Relaxed structures from a DFT study of Sn substituting for Cu at the (211) twin boundary in θ-CuAl2

They can include metastable forms and reference structures, such as a clean host or a free molecule. Learned potentials proposed many of the starting structures, and made any amorphous part.

A periodic cell (96 Al, 47 Cu and 1 Sn atoms), relaxed in r2SCAN with the first 24 atoms held:
144
Lattice="6.8402 -4.8015 0 1.689 9.603 0 0 0 28.1067" pbc="T T T"
Cu 1.464 2.077 0.713
Cu 2.308 6.878 0.713
Al 4.456 -0.753 1.02
Al 5.3 4.048 1.02
Al 5.98 -3.622 1.318
Al 6.825 1.18 1.318
Al 1.536 -0.371 1.495
Al 2.381 4.43 1.495
Al 3.8 1.877 1.702
Al 4.644 6.678 1.702
Cu 6.787 -1.255 1.821
Cu 7.631 3.546 1.821
Cu 1.587 2.341 26.371
Cu 2.431 7.142 26.371
Al 5.429 0.671 26.752
Al 6.273 5.473 26.752
Al 0.71 0.084 27.033
Al 1.554 4.885 27.033
Al 2.979 -1.721 27.088
Al 3.823 3.08 27.088
Al 6.177 -1.979 27.387
Al 7.022 2.823 27.387
Cu 3.087 0.707 27.653
Cu 3.932 5.509 27.653
Cu 5.319 0.285 3.049
Cu 6.164 5.086 3.052
Al 1.442 2.036 3.253
Al 2.289 6.838 3.255
Al 5.298 -2.2 3.698
Al 2.997 -0.595 3.67
Al 6.142 2.6 3.696
Al 3.843 4.209 3.667
Al 7.625 -0.105 3.993
Al 8.469 4.696 3.999
Cu 3.79 1.736 4.226
Cu 4.636 6.539 4.228
Cu 2.273 3.188 5.375
Cu 3.117 7.987 5.387
Al 5.278 0.191 5.586
Al 6.12 5 5.596
Al 6.78 -2.468 5.915
Al 7.625 2.332 5.914
Al 2.273 0.721 6.025
Al 3.127 5.522 6.032
Al 3.784 -1.924 6.334
Al 4.628 2.88 6.319
Cu 7.62 -0.143 6.534
Cu 8.459 4.658 6.544
Cu 5.27 -3.472 7.709
Cu 6.115 1.324 7.696
Al 2.249 3.102 7.919
Al 3.104 7.906 7.934
Al 3.761 0.451 8.224
Al 6.091 -1.147 8.304
Al 6.946 3.651 8.317
Al 4.61 5.28 8.254
Al 0.777 0.976 8.665
Al 1.613 5.784 8.657
Cu 4.593 2.795 8.839
Cu 3.761 -1.998 8.882
Cu 3.095 4.259 10.043
Cu 2.25 -0.577 10.078
Al 5.284 -3.488 10.249
Al 6.083 1.268 10.227
Al 0.72 3.369 10.495
Al 1.603 8.186 10.536
Al 3.073 1.753 10.571
Al 3.994 6.571 10.73
Al 5.518 3.98 10.847
Al 4.598 -0.844 11.014
Cu 0.771 0.901 11.238
Cu 1.571 5.738 11.203
Cu 6.079 -2.383 12.34
Cu 6.884 2.462 12.339
Al 2.259 -0.653 12.667
Al 4.601 1.52 12.743
Sn 2.926 4.011 12.719
Al 6.84 -0.079 12.87
Al 7.901 4.69 12.994
Al 5.511 6.584 13.038
Al 2.333 6.809 13.341
Al 1.377 1.847 13.468
Cu 4.575 -0.73 13.628
Al 5.454 4.012 13.608
Cu 6.271 -1.998 14.807
Cu 7.147 2.843 14.831
Al 3.312 0.832 15.091
Al 4.126 5.674 15.192
Al 2.657 8.49 15.375
Al 6.222 0.464 15.535
Al 1.689 3.677 15.519
Al 7.141 5.268 15.636
Al 3.963 -1.801 15.813
Al 4.776 2.945 15.906
Cu 1.802 6.133 15.926
Cu 0.986 1.33 15.96
Cu 2.44 -0.226 17.154
Cu 3.26 4.584 17.186
Al 6.299 -1.971 17.372
Al 7.151 2.826 17.384
Al 4.766 0.63 17.756
Al 2.444 2.25 17.836
Al 5.587 5.432 17.775
Al 3.28 7.069 17.808
Al 0.123 0.152 18.107
Al 0.943 4.964 18.109
Cu 3.946 -1.693 18.336
Cu 4.783 3.109 18.368
Cu 5.447 -3.155 19.498
Cu 6.289 1.644 19.51
Al 2.442 -0.173 19.709
Al 3.279 4.635 19.726
Al 0.939 2.49 20.032
Al 1.784 7.289 20.025
Al 5.431 -0.688 20.151
Al 6.278 4.114 20.16
Al 4.778 6.754 20.439
Al 3.928 1.947 20.45
Cu 0.094 0.16 20.649
Cu 0.937 4.962 20.657
Cu 2.428 3.485 21.829
Cu 3.276 8.285 21.818
Al 5.437 -3.101 22.048
Al 6.281 1.7 22.056
Al 3.929 -0.469 22.377
Al 1.599 1.156 22.432
Al 4.771 4.335 22.379
Al 2.444 5.961 22.435
Al 6.918 -0.971 22.777
Al 7.768 3.833 22.773
Cu 3.932 2.003 22.985
Cu 4.778 6.804 22.981
Cu 5.412 0.553 24.184
Cu 6.259 5.355 24.182
Al 2.427 3.519 24.349
Al 3.273 8.319 24.345
Al 6.904 -3.382 24.613
Al 7.745 1.42 24.615
Al 4.538 -1.774 24.831
Al 5.383 3.027 24.834
Al 3.08 0.818 25.096
Al 3.926 5.62 25.096
Cu 6.913 -0.901 25.32
Cu 7.759 3.901 25.318

A periodic cell (96 Al and 48 Cu atoms), relaxed in r2SCAN with the first 24 atoms held:
144
Lattice="6.8402 -4.8015 0 1.689 9.603 0 0 0 28.1067" pbc="T T T"
Cu 1.464 2.077 0.713
Cu 2.308 6.878 0.713
Al 4.456 -0.753 1.02
Al 5.3 4.048 1.02
Al 5.98 -3.622 1.318
Al 6.825 1.18 1.318
Al 1.536 -0.371 1.495
Al 2.381 4.43 1.495
Al 3.8 1.877 1.702
Al 4.644 6.678 1.702
Cu 6.787 -1.255 1.821
Cu 7.631 3.546 1.821
Cu 1.587 2.341 26.371
Cu 2.431 7.142 26.371
Al 5.429 0.671 26.752
Al 6.273 5.473 26.752
Al 0.71 0.084 27.033
Al 1.554 4.885 27.033
Al 2.979 -1.721 27.088
Al 3.823 3.08 27.088
Al 6.177 -1.979 27.387
Al 7.022 2.823 27.387
Cu 3.087 0.707 27.653
Cu 3.932 5.509 27.653
Cu 5.314 0.28 3.053
Cu 6.16 5.082 3.055
Al 1.438 2.03 3.255
Al 2.285 6.833 3.259
Al 5.297 -2.206 3.704
Al 2.987 -0.604 3.676
Al 6.138 2.595 3.702
Al 3.834 4.2 3.673
Al 7.618 -0.11 4.003
Al 8.464 4.693 4.011
Cu 3.781 1.725 4.232
Cu 4.632 6.531 4.235
Cu 2.262 3.175 5.388
Cu 3.109 7.978 5.394
Al 5.266 0.167 5.592
Al 6.113 4.988 5.604
Al 6.762 -2.49 5.935
Al 7.614 2.314 5.926
Al 2.262 0.707 6.043
Al 3.116 5.511 6.038
Al 4.623 2.858 6.323
Al 3.77 -1.949 6.356
Cu 7.601 -0.166 6.548
Cu 8.441 4.637 6.56
Cu 5.254 -3.502 7.745
Cu 6.095 1.291 7.706
Al 2.229 3.07 7.926
Al 3.092 7.883 7.944
Al 3.743 0.413 8.253
Al 6.931 3.616 8.344
Al 4.591 5.244 8.265
Al 6.087 -1.177 8.353
Al 0.749 0.94 8.699
Al 1.597 5.765 8.671
Cu 4.579 2.758 8.836
Cu 3.743 -2.04 8.913
Cu 3.07 4.231 10.013
Cu 2.231 -0.622 10.098
Al 6.104 1.249 10.242
Al 5.209 -3.583 10.296
Al 3.005 1.755 10.563
Al 0.743 3.343 10.553
Al 1.572 8.105 10.56
Al 3.964 6.497 10.785
Al 5.372 3.884 10.935
Al 4.59 -0.874 11.018
Cu 0.707 0.815 11.24
Cu 1.595 5.663 11.23
Cu 6.065 -2.42 12.35
Cu 6.872 2.37 12.39
Cu 2.933 3.739 12.488
Al 2.237 -0.733 12.674
Al 4.543 1.526 12.689
Al 7.082 -0.206 12.977
Al 7.776 4.653 12.967
Al 5.508 6.553 13.063
Al 1.47 1.865 13.335
Al 2.378 6.584 13.358
Cu 4.638 -0.719 13.595
Al 5.225 3.96 13.583
Cu 6.387 -1.936 14.795
Cu 7.135 2.909 14.81
Al 3.364 0.842 15.063
Al 2.069 3.717 15.127
Al 4.21 5.729 15.259
Al 2.697 8.497 15.276
Al 6.307 0.471 15.543
Al 7.203 5.317 15.603
Al 4.045 -1.754 15.797
Cu 1.064 1.376 15.89
Al 4.83 2.941 15.939
Cu 1.835 6.144 15.884
Cu 2.466 -0.209 17.114
Cu 3.274 4.59 17.17
Al 6.353 -1.96 17.347
Al 7.202 2.847 17.367
Al 4.792 0.646 17.743
Al 2.47 2.284 17.766
Al 5.624 5.447 17.755
Al 3.307 7.094 17.765
Al 0.167 0.186 18.067
Al 0.977 4.979 18.08
Cu 3.973 -1.676 18.314
Cu 4.811 3.129 18.369
Cu 5.474 -3.137 19.476
Cu 6.318 1.66 19.494
Al 2.462 -0.16 19.679
Al 3.3 4.654 19.712
Al 0.966 2.502 20.006
Al 1.814 7.298 19.998
Al 5.455 -0.676 20.135
Al 6.303 4.13 20.153
Al 3.946 1.959 20.431
Al 4.802 6.772 20.42
Cu 0.118 0.172 20.622
Cu 0.956 4.973 20.641
Cu 2.445 3.496 21.813
Cu 3.293 8.298 21.799
Al 5.453 -3.092 22.033
Al 6.298 1.709 22.046
Al 3.945 -0.461 22.363
Al 1.606 1.167 22.422
Al 4.785 4.344 22.37
Al 2.457 5.972 22.422
Al 6.934 -0.962 22.765
Al 7.783 3.847 22.761
Cu 3.943 2.009 22.97
Cu 4.79 6.815 22.97
Cu 5.42 0.56 24.177
Cu 6.267 5.363 24.174
Al 2.435 3.522 24.343
Al 3.277 8.324 24.337
Al 6.911 -3.379 24.605
Al 7.754 1.424 24.606
Al 4.541 -1.768 24.829
Al 5.386 3.034 24.828
Al 3.086 0.825 25.088
Al 3.933 5.629 25.088
Cu 6.918 -0.899 25.314
Cu 7.762 3.903 25.314

A slab (96 Al, 47 Cu and 1 Sn atoms), relaxed in r2SCAN with the first 24 atoms held:
144
Lattice="6.8402 -4.8015 0 1.689 9.603 0 0 0 39.64" pbc="T T F"
Cu 1.571 2.317 17.955
Cu 2.416 7.118 17.955
Al 5.417 0.649 18.338
Al 6.262 5.45 18.338
Al 0.703 0.057 18.611
Al 1.547 4.858 18.611
Al 2.96 -1.743 18.666
Al 3.805 3.059 18.666
Al 6.166 -2.003 18.966
Al 7.01 2.799 18.966
Cu 3.075 0.682 19.226
Cu 3.92 5.484 19.226
Cu 1.445 2.041 20.403
Cu 2.289 6.843 20.403
Al 4.431 -0.789 20.708
Al 5.276 4.013 20.708
Al 5.963 -3.666 20.989
Al 6.808 1.135 20.989
Al 1.511 -0.405 21.178
Al 2.356 4.396 21.178
Al 3.778 1.839 21.382
Al 4.623 6.64 21.382
Cu 6.763 -1.296 21.505
Cu 7.607 3.505 21.505
Sn 7.103 2.716 5.622
Cu 6.265 -2.031 6.475
Al 3.364 1.119 6.88
Al 4.181 5.926 6.902
Al 6.182 0.36 7.012
Al 7.05 5.295 7.035
Al 1.682 3.533 7.064
Al 2.53 8.348 7.112
Al 4.033 -1.541 7.229
Al 4.858 3.284 7.287
Cu 0.917 1.206 7.489
Cu 1.705 6.05 7.481
Cu 2.397 -0.249 8.739
Cu 3.198 4.559 8.737
Al 7.075 2.747 8.874
Al 6.279 -2.073 8.981
Al 4.758 0.582 9.298
Al 5.588 5.364 9.302
Al 2.383 2.212 9.419
Al 3.225 7.004 9.429
Al 0.05 0.057 9.651
Al 0.892 4.906 9.657
Cu 3.911 -1.753 9.831
Cu 4.756 3.063 9.85
Cu 5.389 -3.216 11.064
Cu 6.241 1.6 11.062
Al 2.402 -0.242 11.271
Al 3.245 4.583 11.272
Al 0.888 2.433 11.592
Al 1.735 7.234 11.605
Al 5.386 -0.743 11.677
Al 6.222 4.064 11.697
Al 3.901 1.912 11.99
Al 4.746 6.712 12.005
Cu 0.048 0.097 12.209
Cu 0.889 4.912 12.217
Cu 2.394 3.436 13.377
Cu 3.246 8.239 13.388
Al 5.393 -3.157 13.613
Al 6.243 1.646 13.619
Al 3.899 -0.512 13.926
Al 4.737 4.297 13.932
Al 1.563 1.112 13.992
Al 2.417 5.912 13.995
Al 6.886 -1.024 14.342
Al 7.733 3.78 14.342
Cu 3.903 1.96 14.547
Cu 4.748 6.763 14.563
Cu 5.386 0.511 15.747
Cu 6.234 5.314 15.751
Al 2.399 3.475 15.909
Al 3.247 8.277 15.915
Al 6.883 -3.411 16.19
Al 7.726 1.388 16.188
Al 4.517 -1.814 16.41
Al 5.356 2.991 16.401
Al 3.059 0.785 16.674
Al 3.902 5.578 16.674
Cu 6.894 -0.93 16.896
Cu 7.74 3.871 16.894
Cu 5.306 0.254 22.738
Cu 6.15 5.056 22.738
Al 1.436 2.012 22.946
Al 2.281 6.813 22.946
Al 5.288 -2.232 23.384
Al 2.982 -0.616 23.352
Al 6.133 2.569 23.384
Al 3.826 4.186 23.352
Al 7.615 -0.129 23.688
Al 8.458 4.671 23.689
Cu 3.783 1.711 23.921
Cu 4.627 6.513 23.921
Cu 2.274 3.174 25.078
Cu 3.118 7.976 25.079
Al 5.28 0.172 25.29
Al 6.123 4.974 25.29
Al 6.776 -2.48 25.613
Al 7.621 2.322 25.614
Al 2.279 0.709 25.733
Al 3.123 5.51 25.732
Al 3.783 -1.953 26.024
Al 4.628 2.849 26.024
Cu 7.619 -0.155 26.241
Cu 8.463 4.647 26.241
Cu 5.279 -3.49 27.416
Cu 6.123 1.311 27.416
Al 2.282 3.127 27.642
Al 3.126 7.929 27.642
Al 6.114 -1.159 28.04
Al 3.773 0.471 27.96
Al 6.958 3.643 28.04
Al 4.618 5.273 27.958
Al 0.788 0.983 28.366
Al 1.633 5.784 28.365
Cu 3.777 -2 28.564
Cu 4.621 2.801 28.563
Cu 2.295 -0.526 29.791
Cu 3.14 4.276 29.79
Al 5.291 -3.508 29.98
Al 6.135 1.292 29.979
Al 0.776 3.424 30.21
Al 1.62 8.226 30.21
Al 3.145 1.79 30.333
Al 3.99 6.591 30.333
Al 4.646 -0.865 30.666
Al 5.492 3.937 30.664
Cu 0.77 0.963 30.915
Cu 1.615 5.764 30.915
Cu 6.134 -2.362 32.165
Cu 6.979 2.44 32.164
Al 2.431 -0.304 32.391
Al 3.275 4.497 32.39
Al 6.932 -0.047 32.587
Al 4.586 1.696 32.647
Al 7.776 4.755 32.587
Al 5.431 6.498 32.649
Al 1.739 2.347 32.752
Al 2.584 7.149 32.751
Cu 4.654 -0.752 33.154
Cu 5.498 4.049 33.153

A slab (96 Al, 47 Cu and 1 Sn atoms), relaxed in r2SCAN with the first 24 atoms held:
144
Lattice="6.8402 -4.8015 0 1.689 9.603 0 0 0 39.64" pbc="T T F"
Cu 1.571 2.317 17.955
Cu 2.416 7.118 17.955
Al 5.417 0.649 18.338
Al 6.262 5.45 18.338
Al 0.703 0.057 18.611
Al 1.547 4.858 18.611
Al 2.96 -1.743 18.666
Al 3.805 3.059 18.666
Al 6.166 -2.003 18.966
Al 7.01 2.799 18.966
Cu 3.075 0.682 19.226
Cu 3.92 5.484 19.226
Cu 1.445 2.041 20.403
Cu 2.289 6.843 20.403
Al 4.431 -0.789 20.708
Al 5.276 4.013 20.708
Al 5.963 -3.666 20.989
Al 6.808 1.135 20.989
Al 1.511 -0.405 21.178
Al 2.356 4.396 21.178
Al 3.778 1.839 21.382
Al 4.623 6.64 21.382
Cu 6.763 -1.296 21.505
Cu 7.607 3.505 21.505
Cu 6.239 -2.012 6.481
Al 4.09 5.925 6.837
Al 3.491 1.182 6.978
Al 7.018 5.293 7.014
Al 1.671 3.545 7.057
Al 2.39 8.311 7.127
Al 6.187 0.359 7.168
Al 4.999 3.391 7.206
Al 4.005 -1.616 7.293
Cu 0.934 1.186 7.409
Cu 1.675 6.02 7.489
Cu 2.394 -0.275 8.69
Cu 3.208 4.531 8.729
Al 7.071 2.72 8.849
Al 6.248 -2.104 8.966
Al 5.564 5.387 9.298
Al 4.707 0.541 9.411
Al 2.379 2.192 9.426
Al 3.219 6.994 9.431
Al 0.066 0.052 9.637
Al 0.901 4.87 9.668
Cu 4.762 3.053 9.823
Cu 3.891 -1.757 9.895
Cu 5.395 -3.232 11.066
Cu 6.25 1.593 11.055
Al 2.399 -0.233 11.266
Al 3.248 4.558 11.266
Al 0.888 2.422 11.593
Al 1.734 7.226 11.604
Al 5.39 -0.762 11.728
Al 6.227 4.049 11.678
Al 3.912 1.908 11.993
Al 4.732 6.698 11.999
Cu 0.053 0.09 12.208
Cu 0.891 4.896 12.22
Cu 2.398 3.423 13.378
Cu 3.242 8.232 13.389
Al 5.396 -3.165 13.61
Al 6.243 1.64 13.611
Al 3.891 -0.515 13.944
Al 4.74 4.286 13.926
Al 1.562 1.105 14.002
Al 2.412 5.9 13.997
Al 6.885 -1.029 14.345
Al 7.731 3.773 14.34
Cu 3.904 1.957 14.553
Cu 4.746 6.756 14.555
Cu 5.387 0.51 15.75
Cu 6.232 5.309 15.747
Al 2.402 3.476 15.911
Al 3.244 8.276 15.914
Al 6.879 -3.413 16.192
Al 7.725 1.389 16.193
Al 4.516 -1.816 16.408
Al 5.356 2.988 16.406
Al 3.059 0.782 16.674
Al 3.903 5.582 16.673
Cu 6.894 -0.93 16.896
Cu 7.737 3.87 16.894
Cu 5.307 0.25 22.74
Cu 6.151 5.052 22.739
Al 1.436 2.009 22.944
Al 2.28 6.811 22.945
Al 2.981 -0.621 23.348
Al 3.83 4.179 23.35
Al 5.286 -2.236 23.381
Al 6.137 2.565 23.385
Al 7.618 -0.131 23.69
Al 8.458 4.669 23.689
Cu 3.784 1.705 23.922
Cu 4.628 6.51 23.917
Cu 2.273 3.165 25.076
Cu 3.118 7.973 25.073
Al 5.277 0.166 25.291
Al 6.119 4.971 25.292
Al 6.774 -2.488 25.612
Al 7.627 2.313 25.618
Al 2.282 0.7 25.735
Al 3.124 5.506 25.73
Al 3.78 -1.96 26.026
Al 4.632 2.851 26.021
Cu 7.618 -0.164 26.239
Cu 8.46 4.638 26.244
Cu 5.278 -3.496 27.419
Cu 6.126 1.306 27.414
Al 2.284 3.11 27.628
Al 3.132 7.917 27.629
Al 4.623 5.261 27.949
Al 3.782 0.446 27.956
Al 6.117 -1.164 28.053
Al 6.964 3.629 28.055
Al 1.64 5.77 28.348
Al 0.783 0.968 28.358
Cu 3.777 -2.01 28.57
Cu 4.625 2.785 28.559
Cu 2.278 -0.563 29.794
Cu 3.15 4.255 29.758
Al 5.267 -3.519 29.976
Al 6.144 1.27 29.978
Al 0.763 3.419 30.24
Al 1.624 8.181 30.239
Al 3.085 1.774 30.275
Al 4.012 6.561 30.352
Al 4.639 -0.859 30.7
Al 5.492 3.912 30.695
Cu 0.742 0.936 30.888
Cu 1.641 5.719 30.884
Cu 7.008 2.389 32.129
Cu 6.11 -2.358 32.153
Al 2.416 -0.4 32.386
Al 3.288 4.428 32.384
Al 7.716 4.748 32.539
Al 4.417 1.731 32.587
Al 5.454 6.424 32.641
Al 7.188 -0.14 32.754
Al 1.691 2.233 32.769
Al 2.583 7.046 32.793
Cu 4.743 -0.643 33.209
Cu 5.505 3.91 33.26
Sn 6.154 1.546 34.69
